Relaxed surfaces of Ti2Ga3Al (Cmmm)

Miller indices refer to the conventional cell with roughly a = 3.9 Å, b = 12.3 Å, c = 4.0 Å. A slab's termination, or an adsorbate's site, needn't be the most stable one. Unless it was free, the lattice is the bulk crystal's, which may come from another functional.

A (131) slab (4 Al, 12 Ga and 8 Ti atoms), relaxed in RPBE:
24
Lattice="5.6138 0 0 -1.5562 7.4809 0 0 0 21.8389" pbc="T T F"
Ga 2.707 1.485 7.155
Al -0.123 1.574 7.234
Ga 2.675 6.482 7.216
Ga 1.125 4.133 7.315
Ti 3.99 3.948 7.548
Ti -0.218 6.621 7.651
Al 2.816 0.03 9.713
Ga 5.559 0.015 9.733
Ti 1.318 2.395 9.718
Ga -0.086 4.888 9.727
Ga 4.135 2.526 9.798
Ti 2.695 5.071 9.832
Ti 4.272 0.832 12.007
Ga 2.831 3.377 12.041
Ga 1.438 1.016 12.112
Ti 0.034 3.508 12.121
Ga 1.407 5.888 12.106
Al 4.15 5.873 12.126
Ti 0.015 6.763 14.188
Ti 2.976 1.956 14.291
Ga 0.228 1.77 14.524
Al 1.476 4.329 14.605
Ga 2.735 6.902 14.623
Ga 4.259 4.418 14.684

A (131) slab with OH added as an adsorbate (8 Al, 24 Ga, 1 H, 1 O and 16 Ti atoms), relaxed in RPBE with the first 24 atoms held:
50
Lattice="4.0576 7.4809 0 -7.1699 7.4809 0 0 0 21.8389" pbc="T T F"
Ga -4.463 8.966 5.905
Ga 1.151 8.966 5.905
Al -0.123 1.574 5.984
Ga -2.939 6.482 5.966
Ga 2.675 6.482 5.966
Al -1.68 9.055 5.984
Ga 1.125 4.133 6.065
Ga -0.431 11.614 6.065
Ti -1.623 3.948 6.298
Ti -3.18 11.429 6.298
Ti -5.832 6.621 6.401
Ti -0.218 6.621 6.401
Ga -1.478 2.526 8.548
Ga -0.086 4.888 8.477
Al -4.354 7.511 8.463
Ga -1.611 7.496 8.483
Al 1.26 7.511 8.463
Ga 4.003 7.496 8.483
Ti -5.852 9.876 8.468
Ti -0.238 9.876 8.468
Ga -3.035 10.007 8.548
Ga -1.642 12.368 8.477
Ti -2.919 5.071 8.582
Ti 2.695 5.071 8.582
Ti 2.696 8.323 10.726
Ga -2.794 3.394 10.79
Ti 0.036 3.521 10.818
Ga -4.232 5.887 10.844
Al -1.435 5.874 10.823
Ga 1.435 5.88 10.849
Ti -2.918 8.291 10.781
Ga -4.335 10.837 10.827
Ga -5.734 8.496 10.924
Ga -0.127 8.502 10.86
Ti -1.532 10.988 10.886
Al -3.007 13.365 10.931
Ti 0.054 6.737 12.921
Ti 1.405 9.433 13.032
Ga 0.054 1.906 13.144
Ti -5.489 6.774 13.078
Ga -2.688 6.736 13.173
Ti -4.256 9.444 13.203
Ga -1.323 9.23 13.271
Al -4.11 4.302 13.374
Ga -1.304 4.359 13.428
Al 1.493 4.351 13.351
Ga 2.772 6.935 13.396
Ga -2.872 11.915 13.481
O -4.752 8.057 14.593
H -5.448 8.35 15.209

A (131) slab with OH added as an adsorbate (8 Al, 24 Ga, 1 H, 1 O and 16 Ti atoms), relaxed in RPBE with the first 24 atoms held:
50
Lattice="4.0576 7.4809 0 -7.1699 7.4809 0 0 0 21.8389" pbc="T T F"
Ga -4.463 8.966 5.905
Ga 1.151 8.966 5.905
Al -0.123 1.574 5.984
Ga -2.939 6.482 5.966
Ga 2.675 6.482 5.966
Al -1.68 9.055 5.984
Ga 1.125 4.133 6.065
Ga -0.431 11.614 6.065
Ti -1.623 3.948 6.298
Ti -3.18 11.429 6.298
Ti -5.832 6.621 6.401
Ti -0.218 6.621 6.401
Ga -1.478 2.526 8.548
Ga -0.086 4.888 8.477
Al -4.354 7.511 8.463
Ga -1.611 7.496 8.483
Al 1.26 7.511 8.463
Ga 4.003 7.496 8.483
Ti -5.852 9.876 8.468
Ti -0.238 9.876 8.468
Ga -3.035 10.007 8.548
Ga -1.642 12.368 8.477
Ti -2.919 5.071 8.582
Ti 2.695 5.071 8.582
Ti -2.911 8.324 10.744
Ti 2.682 8.292 10.727
Ga -2.78 3.379 10.783
Ga -4.186 5.893 10.844
Ga 1.405 5.884 10.846
Ga -5.723 8.501 10.841
Al -2.995 13.374 10.841
Ti 0.039 3.511 10.931
Al -1.461 5.88 10.87
Ga -0.141 8.496 10.866
Ga -4.333 10.853 10.856
Ti -1.511 10.993 10.861
Ti -5.558 6.796 12.915
Ti 0.009 6.762 12.939
Ti 1.397 9.448 13.037
Ga 0.074 1.631 13.093
Ti -4.236 9.494 13.221
Ga -1.351 9.254 13.28
Ga -2.825 11.943 13.27
Al -4.116 4.344 13.354
Ga -1.354 4.419 13.428
Ga -2.865 6.924 13.362
Ga 2.71 6.862 13.352
Al 1.462 4.419 13.451
O -5.115 10.676 14.774
H 1.356 2.714 15.255

A (131) slab with OH added as an adsorbate (8 Al, 24 Ga, 1 H, 1 O and 16 Ti atoms), relaxed in RPBE with the first 24 atoms held:
50
Lattice="4.0576 7.4809 0 -7.1699 7.4809 0 0 0 21.8389" pbc="T T F"
Ga -4.463 8.966 5.905
Ga 1.151 8.966 5.905
Al -0.123 1.574 5.984
Ga -2.939 6.482 5.966
Ga 2.675 6.482 5.966
Al -1.68 9.055 5.984
Ga 1.125 4.133 6.065
Ga -0.431 11.614 6.065
Ti -1.623 3.948 6.298
Ti -3.18 11.429 6.298
Ti -5.832 6.621 6.401
Ti -0.218 6.621 6.401
Ga -1.478 2.526 8.548
Ga -0.086 4.888 8.477
Al -4.354 7.511 8.463
Ga -1.611 7.496 8.483
Al 1.26 7.511 8.463
Ga 4.003 7.496 8.483
Ti -5.852 9.876 8.468
Ti -0.238 9.876 8.468
Ga -3.035 10.007 8.548
Ga -1.642 12.368 8.477
Ti -2.919 5.071 8.582
Ti 2.695 5.071 8.582
Ti 2.707 8.319 10.74
Ga -2.799 3.384 10.783
Ga -4.215 5.894 10.844
Ti -2.893 8.311 10.756
Ga -0.119 8.499 10.845
Ga -4.337 10.822 10.847
Ti 0.017 3.51 10.853
Al -1.472 5.877 10.859
Ga 1.413 5.877 10.855
Ga -5.729 8.509 10.889
Ti -1.544 10.995 10.908
Al -3.023 13.364 10.867
Ti -5.586 6.774 12.932
Ti 0.01 6.754 12.924
Ti 1.423 9.443 13.036
Ga 0.152 1.775 13.225
Ga -1.289 9.2 13.213
Al 1.445 4.384 13.296
Ga -2.847 6.848 13.303
Ga -1.349 4.397 13.424
Ga 2.729 6.924 13.381
Al -0.092 11.805 13.371
Ga -2.932 11.991 13.384
Ti -4.201 9.491 13.458
O -4 9.362 15.262
H -3.695 9.769 16.082
